Relaxed structures from a DFT study of Ru(cyclo[C(C(CH3)2)CHCHC(CH3)CHCH])(tmm) adsorbed on Ru(0001)

They can include metastable forms and reference structures, such as a clean host or a free molecule. Learned potentials proposed many of the starting structures, and made any amorphous part.

A slab (C14H19Ru101), relaxed in rev-vdW-DF2 with the first 50 atoms held:
134
Lattice="13.5531 0 0 -6.7765 11.7373 0 0 0 25" pbc="T T F"
Ru 0 1.565 6
Ru 2.711 1.565 6
Ru 5.421 1.565 6
Ru 8.132 1.565 6
Ru 10.842 1.565 6
Ru -1.355 3.912 6
Ru 1.355 3.912 6
Ru 4.066 3.912 6
Ru 6.777 3.912 6
Ru 9.487 3.912 6
Ru -2.711 6.26 6
Ru 0 6.26 6
Ru 2.711 6.26 6
Ru 5.421 6.26 6
Ru 8.132 6.26 6
Ru -4.066 8.607 6
Ru -1.355 8.607 6
Ru 1.355 8.607 6
Ru 4.066 8.607 6
Ru 6.776 8.607 6
Ru -5.421 10.955 6
Ru -2.711 10.955 6
Ru 0 10.955 6
Ru 2.711 10.955 6
Ru 5.421 10.955 6
Ru 1.355 0.782 8.138
Ru 4.066 0.782 8.138
Ru 6.777 0.782 8.138
Ru 9.487 0.782 8.138
Ru 12.198 0.782 8.138
Ru 0 3.13 8.138
Ru 2.711 3.13 8.138
Ru 5.421 3.13 8.138
Ru 8.132 3.13 8.138
Ru 10.843 3.13 8.138
Ru -1.355 5.477 8.138
Ru 1.355 5.477 8.138
Ru 4.066 5.477 8.138
Ru 6.777 5.477 8.138
Ru 9.487 5.477 8.138
Ru -2.711 7.825 8.138
Ru 0 7.825 8.138
Ru 2.711 7.825 8.138
Ru 5.421 7.825 8.138
Ru 8.132 7.825 8.138
Ru -4.066 10.172 8.138
Ru -1.355 10.172 8.138
Ru 1.355 10.172 8.138
Ru 4.066 10.172 8.138
Ru 6.777 10.172 8.138
Ru -0.007 10.936 10.249
Ru -0.006 1.563 10.259
Ru 2.712 1.571 10.288
Ru 5.417 1.564 10.288
Ru 8.118 1.571 10.263
Ru 10.833 1.558 10.279
Ru -1.355 3.911 10.264
Ru 1.359 3.92 10.278
Ru 4.074 3.905 10.269
Ru 6.772 3.917 10.283
Ru 9.505 3.926 10.254
Ru -2.715 6.267 10.264
Ru -0.008 6.268 10.282
Ru 2.708 6.259 10.269
Ru 5.417 6.259 10.278
Ru 8.127 6.263 10.287
Ru -4.066 8.608 10.279
Ru -1.362 8.608 10.271
Ru 1.358 8.605 10.275
Ru 4.062 8.609 10.27
Ru 6.777 8.608 10.282
Ru -5.422 10.954 10.271
Ru -2.716 10.953 10.282
Ru 2.711 10.966 10.28
Ru 5.42 10.958 10.267
Ru 6.675 0.651 12.347
Ru 1.347 0.756 12.324
Ru 0.011 3.144 12.306
Ru 8.176 3.273 12.344
Ru -1.349 5.497 12.324
Ru 1.304 5.508 12.328
Ru 9.479 5.498 12.331
Ru -2.712 7.823 12.347
Ru -0.005 7.832 12.335
Ru 8.129 7.827 12.343
Ru 2.705 7.854 12.329
Ru 5.427 7.865 12.333
Ru 1.357 10.139 12.331
Ru 4.06 10.133 12.324
Ru -4.075 10.174 12.341
Ru -1.35 10.167 12.339
Ru 6.789 10.155 12.332
Ru 4.046 0.741 12.357
Ru 9.493 0.758 12.413
Ru 12.222 0.768 12.383
Ru 2.684 3.127 12.375
Ru 10.873 3.152 12.376
Ru 4.054 5.502 12.36
Ru 6.798 5.514 12.357
Ru 5.471 3.084 12.585
Ru 7.664 1.865 14.153
C 4.259 2.411 14.449
C 5.406 4.548 14.424
C 10.945 1.608 14.54
C 2.964 3.087 14.543
C 4.133 5.263 14.517
C 12.164 0.827 14.556
C 9.651 0.907 14.602
C 10.992 3.053 14.552
H 4.23 1.338 14.699
C 2.917 4.51 14.651
H 6.29 5.166 14.656
C 5.483 3.134 14.799
H -0.505 1.347 14.941
H -1.622 3.488 14.914
H 4.155 6.273 14.94
H 5.295 11.543 14.94
H 2.943 11.603 14.943
H 2.132 2.513 14.964
H 10.106 3.56 14.951
H 1.558 6.194 14.953
H 0.802 4.586 15.15
C 1.727 5.161 15.303
H 8.989 1.433 15.41
C 6.512 2.603 15.727
H 7.763 4.404 15.931
H 5.744 0.548 15.963
H 1.917 5.217 16.392
C 7.252 3.652 16.549
C 6.069 1.408 16.568
H 6.895 1.066 17.208
H 5.226 1.685 17.231
H 8.015 3.171 17.179
H 6.556 4.189 17.223

A slab (C14H19Ru101), relaxed in rev-vdW-DF2 with the first 50 atoms held:
134
Lattice="13.5531 0 0 -6.7765 11.7373 0 0 0 25" pbc="T T F"
Ru 0 1.565 6
Ru 2.711 1.565 6
Ru 5.421 1.565 6
Ru 8.132 1.565 6
Ru 10.842 1.565 6
Ru -1.355 3.912 6
Ru 1.355 3.912 6
Ru 4.066 3.912 6
Ru 6.777 3.912 6
Ru 9.487 3.912 6
Ru -2.711 6.26 6
Ru 0 6.26 6
Ru 2.711 6.26 6
Ru 5.421 6.26 6
Ru 8.132 6.26 6
Ru -4.066 8.607 6
Ru -1.355 8.607 6
Ru 1.355 8.607 6
Ru 4.066 8.607 6
Ru 6.776 8.607 6
Ru -5.421 10.955 6
Ru -2.711 10.955 6
Ru 0 10.955 6
Ru 2.711 10.955 6
Ru 5.421 10.955 6
Ru 1.355 0.782 8.138
Ru 4.066 0.782 8.138
Ru 6.777 0.782 8.138
Ru 9.487 0.782 8.138
Ru 12.198 0.782 8.138
Ru 0 3.13 8.138
Ru 2.711 3.13 8.138
Ru 5.421 3.13 8.138
Ru 8.132 3.13 8.138
Ru 10.843 3.13 8.138
Ru -1.355 5.477 8.138
Ru 1.355 5.477 8.138
Ru 4.066 5.477 8.138
Ru 6.777 5.477 8.138
Ru 9.487 5.477 8.138
Ru -2.711 7.825 8.138
Ru 0 7.825 8.138
Ru 2.711 7.825 8.138
Ru 5.421 7.825 8.138
Ru 8.132 7.825 8.138
Ru -4.066 10.172 8.138
Ru -1.355 10.172 8.138
Ru 1.355 10.172 8.138
Ru 4.066 10.172 8.138
Ru 6.777 10.172 8.138
Ru 0.027 6.265 10.242
Ru -0.002 1.556 10.278
Ru 2.707 1.565 10.275
Ru 5.421 1.562 10.273
Ru 8.133 1.558 10.284
Ru 10.835 1.596 10.269
Ru -1.342 3.902 10.265
Ru 1.354 3.906 10.273
Ru 4.068 3.914 10.278
Ru 6.769 3.908 10.269
Ru 9.481 3.916 10.284
Ru -2.71 6.255 10.295
Ru 2.721 6.256 10.269
Ru 5.414 6.257 10.262
Ru 8.115 6.266 10.263
Ru -4.059 8.603 10.279
Ru -1.368 8.606 10.282
Ru 1.36 8.615 10.267
Ru 4.063 8.601 10.271
Ru 6.772 8.614 10.275
Ru -2.71 10.947 10.257
Ru -5.418 10.954 10.279
Ru -0.003 10.95 10.274
Ru 2.717 10.959 10.282
Ru 5.412 10.96 10.275
Ru 1.397 0.791 12.333
Ru 4.072 0.817 12.32
Ru 6.786 0.794 12.333
Ru 9.467 0.773 12.336
Ru 2.744 3.134 12.332
Ru 5.418 3.117 12.344
Ru 8.075 3.115 12.343
Ru -1.159 5.425 12.321
Ru 9.323 5.416 12.349
Ru 1.388 5.493 12.334
Ru 4.073 5.472 12.343
Ru 6.766 5.485 12.337
Ru 0.044 7.811 12.317
Ru 2.705 7.816 12.339
Ru 5.417 7.812 12.333
Ru 8.075 7.821 12.324
Ru 4.053 10.112 12.326
Ru 6.759 10.136 12.321
Ru 1.387 10.173 12.328
Ru 12.184 0.716 12.415
Ru -2.734 7.84 12.433
Ru -4.077 10.19 12.377
Ru -1.316 10.164 12.372
Ru 0.032 3.101 12.458
Ru 10.789 3.217 12.528
Ru -2.599 5.758 14.092
C 12.562 0.73 14.544
C 11.174 1.077 14.458
C -0.036 1.834 14.479
C -2.671 9.371 14.514
C -1.339 9.941 14.521
C -3.84 10.234 14.527
C 10.722 2.458 14.574
C -0.452 3.204 14.621
C -2.896 7.93 14.688
H 10.451 0.305 14.752
H 1 1.601 14.764
H 7.094 10.747 14.772
C -1.872 3.5 14.914
H -0.54 9.274 14.869
H -1.265 10.948 14.949
H -3.646 11.26 14.869
H 9.714 2.567 14.979
H 0.292 3.889 15.028
H -4.72 9.79 15.003
H -3.9 7.733 15.097
H 5.386 10.441 15.181
C 6.191 11.189 15.232
H -2.088 7.497 15.329
C -2.232 4.597 15.815
H 9.137 4.315 15.898
H -0.265 5.56 16.066
H 6.425 11.379 16.297
C 9.995 4.505 16.56
C -1.115 5.198 16.661
H 9.796 5.447 17.092
H -1.501 6.049 17.24
H 10.02 3.697 17.316
H -0.724 4.457 17.384

A slab (C14H19Ru101), relaxed in rev-vdW-DF2 with the first 50 atoms held:
134
Lattice="13.5531 0 0 -6.7765 11.7373 0 0 0 25" pbc="T T F"
Ru 0 1.565 6
Ru 2.711 1.565 6
Ru 5.421 1.565 6
Ru 8.132 1.565 6
Ru 10.842 1.565 6
Ru -1.355 3.912 6
Ru 1.355 3.912 6
Ru 4.066 3.912 6
Ru 6.777 3.912 6
Ru 9.487 3.912 6
Ru -2.711 6.26 6
Ru 0 6.26 6
Ru 2.711 6.26 6
Ru 5.421 6.26 6
Ru 8.132 6.26 6
Ru -4.066 8.607 6
Ru -1.355 8.607 6
Ru 1.355 8.607 6
Ru 4.066 8.607 6
Ru 6.776 8.607 6
Ru -5.421 10.955 6
Ru -2.711 10.955 6
Ru 0 10.955 6
Ru 2.711 10.955 6
Ru 5.421 10.955 6
Ru 1.355 0.782 8.138
Ru 4.066 0.782 8.138
Ru 6.777 0.782 8.138
Ru 9.487 0.782 8.138
Ru 12.198 0.782 8.138
Ru 0 3.13 8.138
Ru 2.711 3.13 8.138
Ru 5.421 3.13 8.138
Ru 8.132 3.13 8.138
Ru 10.843 3.13 8.138
Ru -1.355 5.477 8.138
Ru 1.355 5.477 8.138
Ru 4.066 5.477 8.138
Ru 6.777 5.477 8.138
Ru 9.487 5.477 8.138
Ru -2.711 7.825 8.138
Ru 0 7.825 8.138
Ru 2.711 7.825 8.138
Ru 5.421 7.825 8.138
Ru 8.132 7.825 8.138
Ru -4.066 10.172 8.138
Ru -1.355 10.172 8.138
Ru 1.355 10.172 8.138
Ru 4.066 10.172 8.138
Ru 6.777 10.172 8.138
Ru 6.799 3.923 10.244
Ru -0.008 1.562 10.272
Ru 2.711 1.572 10.291
Ru 5.429 1.566 10.281
Ru 8.126 1.561 10.28
Ru 10.842 1.564 10.278
Ru -1.362 3.906 10.264
Ru 1.339 3.923 10.261
Ru 4.068 3.909 10.276
Ru 9.493 3.906 10.272
Ru 2.72 6.246 10.263
Ru -2.713 6.25 10.274
Ru 0.002 6.26 10.278
Ru 5.416 6.251 10.261
Ru 8.132 6.266 10.274
Ru -4.065 8.61 10.275
Ru -1.359 8.605 10.271
Ru 1.351 8.615 10.267
Ru 4.07 8.608 10.273
Ru 6.78 8.611 10.267
Ru -5.423 10.947 10.284
Ru -2.707 10.972 10.268
Ru 0.003 10.952 10.272
Ru 2.709 10.954 10.273
Ru 5.423 10.952 10.268
Ru 1.301 0.775 12.335
Ru 9.512 0.789 12.332
Ru 12.194 0.767 12.34
Ru -0.009 3.126 12.336
Ru 8.153 3.137 12.334
Ru 10.844 3.127 12.342
Ru -1.353 5.466 12.33
Ru 6.815 5.474 12.347
Ru 9.478 5.47 12.334
Ru -2.725 7.769 12.322
Ru -0.024 7.792 12.312
Ru 8.166 7.834 12.329
Ru -4.079 10.168 12.321
Ru 1.403 10.162 12.326
Ru 4.073 10.189 12.329
Ru 6.773 10.166 12.336
Ru 2.575 3.065 12.364
Ru 5.557 3.105 12.354
Ru 1.323 5.471 12.353
Ru 2.682 7.849 12.355
Ru 5.452 7.853 12.366
Ru -1.341 10.086 12.417
Ru 4.013 0.809 12.491
Ru 6.805 0.765 12.474
Ru 4.063 5.484 12.493
Ru 4.112 3.211 14.225
C 2.834 6.462 14.158
C 5.316 6.469 14.152
H 2.825 7.608 14.298
H 5.339 7.615 14.306
C -2.163 10.325 14.47
C 0.057 11.428 14.518
C -2.825 11.633 14.481
C 6.209 0.974 14.618
H 1.919 6.042 14.619
H 6.235 6.043 14.603
C -0.74 10.198 14.551
C 4.078 5.872 14.662
H -2.76 9.475 14.821
H 1.098 11.345 14.848
C 4.744 1.075 14.863
H -3.841 11.605 14.883
H 6.826 1.78 15.014
H -0.683 8.077 15.034
H 0.917 8.876 15.022
C -0.147 9.011 15.274
H 2.089 1.64 15.644
C 4.096 4.791 15.628
C 4.247 1.97 15.929
H 3.184 4.706 16.238
H 5.005 4.759 16.241
C 2.837 1.737 16.447
H -0.216 9.169 16.367
H 6.179 2.695 16.71
H 2.787 0.823 17.071
C 5.217 2.292 17.054
H 2.527 2.58 17.083
H 5.431 1.378 17.641
H 4.775 3.024 17.744

A slab (C14H19Ru101), relaxed in rev-vdW-DF2 with the first 50 atoms held:
134
Lattice="13.5531 0 0 -6.7765 11.7373 0 0 0 25" pbc="T T F"
Ru 0 1.565 6
Ru 2.711 1.565 6
Ru 5.421 1.565 6
Ru 8.132 1.565 6
Ru 10.842 1.565 6
Ru -1.355 3.912 6
Ru 1.355 3.912 6
Ru 4.066 3.912 6
Ru 6.777 3.912 6
Ru 9.487 3.912 6
Ru -2.711 6.26 6
Ru 0 6.26 6
Ru 2.711 6.26 6
Ru 5.421 6.26 6
Ru 8.132 6.26 6
Ru -4.066 8.607 6
Ru -1.355 8.607 6
Ru 1.355 8.607 6
Ru 4.066 8.607 6
Ru 6.776 8.607 6
Ru -5.421 10.955 6
Ru -2.711 10.955 6
Ru 0 10.955 6
Ru 2.711 10.955 6
Ru 5.421 10.955 6
Ru 1.355 0.782 8.138
Ru 4.066 0.782 8.138
Ru 6.777 0.782 8.138
Ru 9.487 0.782 8.138
Ru 12.198 0.782 8.138
Ru 0 3.13 8.138
Ru 2.711 3.13 8.138
Ru 5.421 3.13 8.138
Ru 8.132 3.13 8.138
Ru 10.843 3.13 8.138
Ru -1.355 5.477 8.138
Ru 1.355 5.477 8.138
Ru 4.066 5.477 8.138
Ru 6.777 5.477 8.138
Ru 9.487 5.477 8.138
Ru -2.711 7.825 8.138
Ru 0 7.825 8.138
Ru 2.711 7.825 8.138
Ru 5.421 7.825 8.138
Ru 8.132 7.825 8.138
Ru -4.066 10.172 8.138
Ru -1.355 10.172 8.138
Ru 1.355 10.172 8.138
Ru 4.066 10.172 8.138
Ru 6.777 10.172 8.138
Ru 10.823 1.575 10.24
Ru 1.352 3.902 10.249
Ru -0.002 1.556 10.278
Ru 2.721 1.567 10.269
Ru 5.425 1.56 10.272
Ru 8.124 1.562 10.272
Ru -1.342 3.909 10.284
Ru 4.07 3.91 10.288
Ru 6.777 3.906 10.278
Ru 9.486 3.92 10.271
Ru -2.708 6.261 10.263
Ru -0.007 6.268 10.256
Ru 2.726 6.276 10.27
Ru 5.424 6.252 10.271
Ru 8.126 6.258 10.27
Ru -4.065 8.6 10.277
Ru -1.359 8.602 10.273
Ru 1.356 8.606 10.271
Ru 4.062 8.599 10.255
Ru 6.778 8.606 10.275
Ru -5.422 10.966 10.301
Ru -2.713 10.951 10.274
Ru -0.004 10.958 10.288
Ru 2.7 10.953 10.265
Ru 5.419 10.958 10.274
Ru 4.057 0.775 12.34
Ru 6.781 0.779 12.345
Ru 9.482 0.821 12.322
Ru 2.739 3.116 12.346
Ru 5.427 3.119 12.339
Ru 8.136 3.123 12.338
Ru 10.808 3.123 12.321
Ru 4.116 5.444 12.328
Ru 6.808 5.441 12.335
Ru 1.365 5.494 12.316
Ru 9.469 5.483 12.327
Ru -2.7 7.822 12.339
Ru -0.031 7.832 12.327
Ru 8.165 7.807 12.324
Ru -4.041 10.145 12.342
Ru -1.355 10.159 12.338
Ru 1.303 10.184 12.344
Ru 1.475 0.711 12.429
Ru 12.093 0.757 12.377
Ru 0.027 3.145 12.448
Ru -1.375 5.446 12.395
Ru 2.702 7.803 12.394
Ru 5.448 7.784 12.412
Ru 4.045 10.211 12.352
Ru 6.778 10.15 12.381
C 1.165 4.159 14.098
H 1.329 5.299 14.199
Ru -0.096 0.781 14.278
C 2.979 9.352 14.368
C -1.238 4.795 14.469
C 4.485 7.413 14.482
C 3.106 7.912 14.526
C 4.11 10.233 14.5
H 2.021 3.631 14.567
C -0.158 3.788 14.566
C 5.631 8.282 14.567
C 5.463 9.726 14.632
H 2.002 9.787 14.645
H 4.635 6.381 14.825
H -5.311 9.367 14.786
H 3.901 11.248 14.842
H -2.184 4.442 14.904
H -0.971 5.773 14.911
H 6.56 7.857 14.949
C 6.493 10.617 15.248
H 1.12 7.482 15.31
C -0.282 2.554 15.352
C 2.178 7.28 15.542
H 2.329 6.194 15.607
C -5.732 9.96 15.613
H -1.253 2.479 15.869
H -4.98 10.722 15.87
H 0.561 2.416 16.06
H 11.844 0.224 16.366
H 2.392 7.697 16.544
H 7.704 9.299 16.494
C 5.939 11.311 16.527
H -0.055 0.151 17.041
H 5.614 10.516 17.225
